Relaxed structures from a DFT study of AlMeCl2 adsorbed on TiN(111), with a full layer of NH in the places of the next N

They can include metastable forms and reference structures, such as a clean host or a free molecule. Learned potentials proposed many of the starting structures, and made any amorphous part.

A slab (AlCCl2H15N48O12Ti48), relaxed in r2SCAN+rVV10 with the first 48 atoms held:
127
Lattice="10.3475 0 0 -5.1737 8.9612 0 0 0 31" pbc="T T F"
O 1.725 0 5
O 6.898 0 5
O -0.862 1.494 5
O 4.311 1.494 5
O 1.725 2.987 5
O 6.898 2.987 5
O -0.862 4.481 5
O 4.311 4.481 5
O -3.449 5.974 5
O 1.725 5.974 5
O -0.862 7.468 5
O 4.311 7.468 5
Ti 3.449 0 5.95
Ti 8.623 0 5.95
Ti 0.862 1.494 5.95
Ti 6.036 1.494 5.95
Ti -1.725 2.987 5.95
Ti 3.449 2.987 5.95
Ti 0.862 4.481 5.95
Ti 6.036 4.481 5.95
Ti -1.725 5.974 5.95
Ti 3.449 5.974 5.95
Ti -4.311 7.468 5.95
Ti 0.862 7.468 5.95
N 0 0 7.17
N 5.174 0 7.17
N 2.587 1.494 7.17
N 7.761 1.494 7.17
N 0 2.987 7.17
N 5.174 2.987 7.17
N -2.587 4.481 7.17
N 2.587 4.481 7.17
N 0 5.974 7.17
N 5.174 5.974 7.17
N -2.587 7.468 7.17
N 2.587 7.468 7.17
Ti 1.725 0 8.389
Ti 6.898 0 8.389
Ti -0.862 1.494 8.389
Ti 4.311 1.494 8.389
Ti 1.725 2.987 8.389
Ti 6.898 2.987 8.389
Ti -0.862 4.481 8.389
Ti 4.311 4.481 8.389
Ti -3.449 5.974 8.389
Ti 1.725 5.974 8.389
Ti -0.862 7.468 8.389
Ti 4.311 7.468 8.389
N 3.447 0 9.612
N 8.627 0.001 9.613
N 0.864 1.493 9.612
N 6.041 1.493 9.61
N -1.721 2.987 9.612
N 3.448 2.985 9.61
N 0.859 4.484 9.609
N 6.036 4.479 9.61
N -1.726 5.975 9.61
N 3.448 5.976 9.609
N 0.862 7.471 9.61
N 6.033 7.464 9.613
Ti 0.012 0.003 10.844
Ti 5.173 0.007 10.836
Ti 2.588 1.491 10.835
Ti 7.765 1.496 10.833
Ti 0.009 2.986 10.841
Ti 5.174 2.981 10.828
Ti -2.587 4.482 10.827
Ti 2.584 4.479 10.829
Ti -0.007 5.983 10.83
Ti 5.166 5.965 10.84
Ti -2.589 7.471 10.839
Ti 2.588 7.469 10.827
N 6.899 0.001 12.048
N 1.724 2.985 12.049
N 6.897 2.987 12.049
N -0.865 4.479 12.046
N 4.307 4.483 12.047
N 1.724 5.978 12.045
N 1.729 0.007 12.064
N -0.843 1.496 12.062
N 4.304 1.493 12.053
N 6.896 5.97 12.05
N -0.864 7.468 12.051
N 4.31 7.468 12.051
Ti 3.449 3.049 13.226
Ti 8.626 0.007 13.287
Ti 0.872 1.509 13.313
Ti 6.031 1.495 13.284
Ti -1.715 2.986 13.296
Ti 0.866 4.494 13.272
Ti 6.036 4.476 13.289
Ti -1.724 5.965 13.29
Ti 3.446 5.989 13.304
Ti -4.31 7.466 13.287
Ti 0.854 7.48 13.291
Ti -1.729 8.927 13.277
N 0.001 0.003 14.335
N 7.755 1.494 14.348
N -0.004 2.994 14.338
N 2.585 4.494 14.335
N -0.001 5.973 14.349
N -2.588 7.447 14.348
N 0 8.96 14.338
N 5.158 2.977 14.355
N 7.757 4.473 14.355
N 5.173 5.974 14.354
N 2.586 7.475 14.354
N 2.601 1.448 14.584
H 3.541 1.788 14.871
H 2.516 4.396 15.347
H 5.15 8.911 15.348
H 5.133 0.047 15.357
H 7.723 1.486 15.364
H 5.196 2.982 15.373
H 0.07 3.072 15.353
H 7.76 4.462 15.37
H 0.022 5.941 15.364
H 5.159 5.951 15.369
H -2.571 7.449 15.363
H 2.553 7.464 15.369
Al 2.213 1.284 16.468
H -3.99 7.827 16.862
Cl 1.479 3.207 17.219
H 0.045 0.137 17.323
Cl 4.258 1.142 17.268
C -4.065 8.838 17.274
H -3.732 8.775 18.315

A slab (AlCCl2H15N48O12Ti48), relaxed in r2SCAN+rVV10 with the first 48 atoms held:
127
Lattice="10.3475 0 0 -5.1737 8.9612 0 0 0 31" pbc="T T F"
O 1.725 0 5
O 6.898 0 5
O -0.862 1.494 5
O 4.311 1.494 5
O 1.725 2.987 5
O 6.898 2.987 5
O -0.862 4.481 5
O 4.311 4.481 5
O -3.449 5.974 5
O 1.725 5.974 5
O -0.862 7.468 5
O 4.311 7.468 5
Ti 3.449 0 5.95
Ti 8.623 0 5.95
Ti 0.862 1.494 5.95
Ti 6.036 1.494 5.95
Ti -1.725 2.987 5.95
Ti 3.449 2.987 5.95
Ti 0.862 4.481 5.95
Ti 6.036 4.481 5.95
Ti -1.725 5.974 5.95
Ti 3.449 5.974 5.95
Ti -4.311 7.468 5.95
Ti 0.862 7.468 5.95
N 0 0 7.17
N 5.174 0 7.17
N 2.587 1.494 7.17
N 7.761 1.494 7.17
N 0 2.987 7.17
N 5.174 2.987 7.17
N -2.587 4.481 7.17
N 2.587 4.481 7.17
N 0 5.974 7.17
N 5.174 5.974 7.17
N -2.587 7.468 7.17
N 2.587 7.468 7.17
Ti 1.725 0 8.389
Ti 6.898 0 8.389
Ti -0.862 1.494 8.389
Ti 4.311 1.494 8.389
Ti 1.725 2.987 8.389
Ti 6.898 2.987 8.389
Ti -0.862 4.481 8.389
Ti 4.311 4.481 8.389
Ti -3.449 5.974 8.389
Ti 1.725 5.974 8.389
Ti -0.862 7.468 8.389
Ti 4.311 7.468 8.389
N 8.627 0 9.612
N 0.859 1.496 9.609
N 6.038 1.492 9.609
N -1.726 2.991 9.612
N 3.448 2.987 9.609
N 0.86 4.484 9.612
N 6.034 4.477 9.613
N -1.727 5.976 9.611
N 3.451 5.974 9.611
N -4.311 7.468 9.612
N 0.867 7.467 9.609
N -1.725 8.958 9.61
Ti 0.008 0.003 10.844
Ti 2.578 1.493 10.826
Ti 7.761 1.497 10.828
Ti -0.002 2.988 10.831
Ti 5.169 2.975 10.837
Ti -2.588 4.489 10.841
Ti 2.587 4.479 10.823
Ti -0.007 5.984 10.841
Ti 5.178 5.977 10.841
Ti -2.59 7.465 10.836
Ti 2.594 7.468 10.834
Ti 0.005 8.955 10.829
N 4.315 1.493 12.039
N 1.724 2.985 12.049
N 4.31 4.476 12.047
N 1.724 5.974 12.046
N 6.9 0.001 12.052
N -0.86 1.496 12.053
N 6.898 2.986 12.051
N -0.869 4.496 12.055
N -3.444 5.981 12.066
N -0.86 7.463 12.05
N 4.313 7.469 12.054
N -3.451 8.956 12.055
Ti 3.493 0.038 13.194
Ti 8.635 0 13.29
Ti 0.873 1.497 13.3
Ti 6.051 1.493 13.301
Ti -1.718 2.993 13.282
Ti 3.449 2.988 13.289
Ti 0.859 4.49 13.283
Ti 6.041 4.477 13.292
Ti -1.721 5.99 13.31
Ti 3.444 5.971 13.285
Ti 0.863 7.479 13.301
Ti 6.013 7.455 13.292
N 5.174 0.004 14.343
N 2.594 1.48 14.345
N 2.585 4.476 14.348
N 7.754 4.48 14.345
N 0.014 5.979 14.335
N 5.152 5.957 14.328
N 0.006 0.002 14.361
N 7.768 1.497 14.354
N 0 2.993 14.351
N 5.172 2.981 14.354
N 2.592 7.465 14.351
N -2.65 7.425 14.591
H -2.58 8.407 14.922
H 5.16 5.971 15.342
H 0.013 0.007 15.377
H 5.052 0.001 15.354
H 2.654 1.484 15.362
H 7.767 1.488 15.369
H -0.009 3.013 15.367
H 5.16 2.964 15.369
H -2.487 4.399 15.355
H 2.564 4.469 15.363
H -0.048 5.927 15.352
H 2.563 7.45 15.366
Al -2.732 6.986 16.479
H 5.051 7.241 17.01
Cl -1.34 5.463 17.208
H 5.558 5.557 17.234
C 5.884 6.6 17.316
Cl -1.979 8.892 17.284
H 6.032 6.778 18.386

A slab (AlCCl2H15N48O12Ti48), relaxed in rev-vdW-DF2 with the first 48 atoms held:
127
Lattice="10.362 0 0 -5.181 8.9737 0 0 0 31.0434" pbc="T T F"
O 1.727 0 5.007
O 6.908 0 5.007
O -0.863 1.496 5.007
O 4.317 1.496 5.007
O 1.727 2.991 5.007
O 6.908 2.991 5.007
O -0.863 4.487 5.007
O 4.317 4.487 5.007
O -3.454 5.982 5.007
O 1.727 5.982 5.007
O -0.863 7.479 5.007
O 4.317 7.479 5.007
Ti 3.454 0 5.958
Ti 8.635 0 5.958
Ti 0.863 1.496 5.958
Ti 6.045 1.496 5.958
Ti -1.727 2.991 5.958
Ti 3.454 2.991 5.958
Ti 0.863 4.487 5.958
Ti 6.045 4.487 5.958
Ti -1.727 5.982 5.958
Ti 3.454 5.982 5.958
Ti -4.317 7.479 5.958
Ti 0.863 7.479 5.958
N 0 0 7.18
N 5.181 0 7.18
N 2.591 1.496 7.18
N 7.772 1.496 7.18
N 0 2.991 7.18
N 5.181 2.991 7.18
N -2.591 4.487 7.18
N 2.591 4.487 7.18
N 0 5.982 7.18
N 5.181 5.982 7.18
N -2.591 7.479 7.18
N 2.591 7.479 7.18
Ti 1.727 0 8.401
Ti 6.908 0 8.401
Ti -0.863 1.496 8.401
Ti 4.317 1.496 8.401
Ti 1.727 2.991 8.401
Ti 6.908 2.991 8.401
Ti -0.863 4.487 8.401
Ti 4.317 4.487 8.401
Ti -3.454 5.982 8.401
Ti 1.727 5.982 8.401
Ti -0.863 7.479 8.401
Ti 4.317 7.479 8.401
N 3.453 0 9.625
N 8.639 0.002 9.626
N 0.866 1.495 9.625
N 6.049 1.495 9.623
N -1.723 2.991 9.625
N 3.453 2.99 9.623
N 0.861 4.49 9.622
N 6.044 4.486 9.623
N -1.729 5.984 9.623
N 3.453 5.985 9.622
N 0.863 7.481 9.623
N 6.042 7.475 9.626
Ti 7.776 1.499 10.849
Ti 5.182 2.986 10.843
Ti -2.591 4.488 10.843
Ti 2.587 4.487 10.843
Ti -0.006 5.992 10.846
Ti 2.592 7.481 10.844
Ti 0.011 0.004 10.859
Ti 5.181 0.007 10.852
Ti 2.592 1.494 10.852
Ti 0.009 2.991 10.856
Ti 5.174 5.974 10.855
Ti -2.592 7.481 10.853
N 1.731 0.007 12.08
N 6.909 0.001 12.065
N -0.843 1.499 12.079
N 4.31 1.495 12.069
N 1.727 2.989 12.064
N 6.908 2.991 12.065
N -0.866 4.486 12.061
N 4.313 4.489 12.062
N 1.727 5.988 12.061
N 6.906 5.979 12.066
N -0.865 7.479 12.067
N 4.316 7.479 12.067
Ti 3.454 3.054 13.244
Ti 8.636 0.007 13.301
Ti 0.875 1.51 13.333
Ti 6.039 1.497 13.296
Ti -1.718 2.989 13.311
Ti 0.867 4.5 13.283
Ti 6.045 4.483 13.303
Ti -1.726 5.973 13.303
Ti 3.45 5.997 13.318
Ti -4.316 7.476 13.3
Ti 0.855 7.489 13.306
Ti -1.731 8.938 13.291
N 0.002 0.003 14.362
N 7.766 1.496 14.375
N -0.003 2.999 14.364
N 5.165 2.982 14.381
N 2.589 4.5 14.36
N 7.768 4.48 14.381
N -0.001 5.98 14.374
N 5.181 5.984 14.38
N -2.591 7.457 14.373
N 2.59 7.486 14.381
N -0.001 8.973 14.365
N 2.604 1.452 14.608
H 3.561 1.787 14.886
H 5.139 0.051 15.393
H 7.733 1.49 15.399
H 5.206 2.988 15.408
H 0.075 3.082 15.388
H 2.515 4.403 15.382
H 7.772 4.47 15.406
H 0.022 5.949 15.399
H 5.169 5.96 15.404
H -2.575 7.457 15.397
H 2.557 7.477 15.405
H 5.152 8.926 15.384
Al 2.219 1.296 16.506
H -3.949 7.833 16.931
Cl 4.283 1.17 17.301
Cl 1.472 3.234 17.251
C -4.058 8.854 17.329
H 0.045 0.12 17.356
H -3.736 8.817 18.384

A slab (AlCCl2H15N48O12Ti48), relaxed in vdW-DF2 with the first 48 atoms held:
127
Lattice="10.6041 0 0 -5.3021 9.1834 0 0 0 31.7688" pbc="T T F"
O 1.768 0 5.124
O 7.069 0 5.124
O -0.883 1.531 5.124
O 4.418 1.531 5.124
O 1.768 3.061 5.124
O 7.069 3.061 5.124
O -0.883 4.592 5.124
O 4.418 4.592 5.124
O -3.535 6.122 5.124
O 1.768 6.122 5.124
O -0.883 7.653 5.124
O 4.418 7.653 5.124
Ti 3.534 0 6.098
Ti 8.837 0 6.098
Ti 0.883 1.531 6.098
Ti 6.186 1.531 6.098
Ti -1.768 3.061 6.098
Ti 3.534 3.061 6.098
Ti 0.883 4.592 6.098
Ti 6.186 4.592 6.098
Ti -1.768 6.122 6.098
Ti 3.534 6.122 6.098
Ti -4.418 7.653 6.098
Ti 0.883 7.653 6.098
N 0 0 7.348
N 5.302 0 7.348
N 2.651 1.531 7.348
N 7.953 1.531 7.348
N 0 3.061 7.348
N 5.302 3.061 7.348
N -2.651 4.592 7.348
N 2.651 4.592 7.348
N 0 6.122 7.348
N 5.302 6.122 7.348
N -2.651 7.653 7.348
N 2.651 7.653 7.348
Ti 1.768 0 8.597
Ti 7.069 0 8.597
Ti -0.883 1.531 8.597
Ti 4.418 1.531 8.597
Ti 1.768 3.061 8.597
Ti 7.069 3.061 8.597
Ti -0.883 4.592 8.597
Ti 4.418 4.592 8.597
Ti -3.535 6.122 8.597
Ti 1.768 6.122 8.597
Ti -0.883 7.653 8.597
Ti 4.418 7.653 8.597
N 3.533 0 9.85
N 0.886 1.529 9.85
N 6.19 1.529 9.845
N -1.763 3.061 9.849
N 3.533 3.058 9.847
N 0.88 4.594 9.845
N 6.187 4.591 9.845
N -1.769 6.124 9.847
N 3.534 6.124 9.844
N 0.882 7.657 9.848
N 8.841 0.001 9.85
N 6.183 7.649 9.852
Ti 0.01 0.006 11.114
Ti 5.299 0.01 11.111
Ti 2.65 1.524 11.107
Ti 7.953 1.532 11.097
Ti 0.012 3.058 11.117
Ti 5.308 3.052 11.087
Ti -2.652 4.595 11.092
Ti 2.642 4.593 11.089
Ti -0.006 6.128 11.096
Ti 5.29 6.106 11.111
Ti -2.649 7.657 11.109
Ti 2.656 7.652 11.094
N 7.069 0.002 12.341
N 1.768 3.055 12.347
N 7.067 3.061 12.342
N -0.885 4.59 12.339
N 4.415 4.595 12.335
N 1.768 6.125 12.34
N 7.068 6.117 12.342
N -0.885 7.655 12.348
N 4.415 7.651 12.345
N 1.776 0.01 12.368
N -0.868 1.534 12.356
N 4.409 1.529 12.351
Ti 3.554 3.143 13.513
Ti 8.836 0.01 13.611
Ti 6.176 1.537 13.618
Ti -1.751 3.055 13.622
Ti 0.894 4.605 13.607
Ti 6.195 4.589 13.626
Ti -1.764 6.11 13.615
Ti 3.528 6.145 13.645
Ti 6.183 7.649 13.605
Ti 0.869 7.668 13.617
Ti -1.778 9.151 13.639
Ti 0.896 1.541 13.665
N 5.308 0 14.678
N 7.948 1.531 14.686
N -0.004 3.073 14.679
N 5.291 3.058 14.686
N 2.652 4.602 14.672
N 7.952 4.585 14.693
N 0 6.12 14.685
N 5.301 6.122 14.692
N -2.653 7.62 14.683
N 2.649 7.661 14.694
N 5.295 9.18 14.674
N 2.633 1.426 14.984
H 3.45 1.998 15.26
H 5.281 0.054 15.7
H 7.921 1.53 15.706
H 0.062 3.133 15.698
H 5.312 3.055 15.708
H 2.608 4.519 15.691
H 7.96 4.569 15.713
H 0.018 6.099 15.706
H 5.3 6.108 15.713
H -2.654 7.595 15.701
H 2.614 7.662 15.714
H 5.249 9.126 15.689
Al 2.308 1.215 16.925
H -3.903 7.932 17.313
Cl 4.394 1.125 17.706
Cl 1.512 3.161 17.651
C -4.073 8.937 17.712
H -5.152 9.129 17.683
H -3.802 8.903 18.773
